Relaxed crystal structures

Pt2SeI2 (I-4m2), relaxed in r2SCAN+D4:
{"group": "I-4m2", "cell": {"a": 3.791, "c": 19.665}, "sites": [["Pt", "4f", 0, 0.5, 0.0776], ["Se", "2a", 0, 0, 0], ["I", "4e", 0, 0, 0.1701]]}
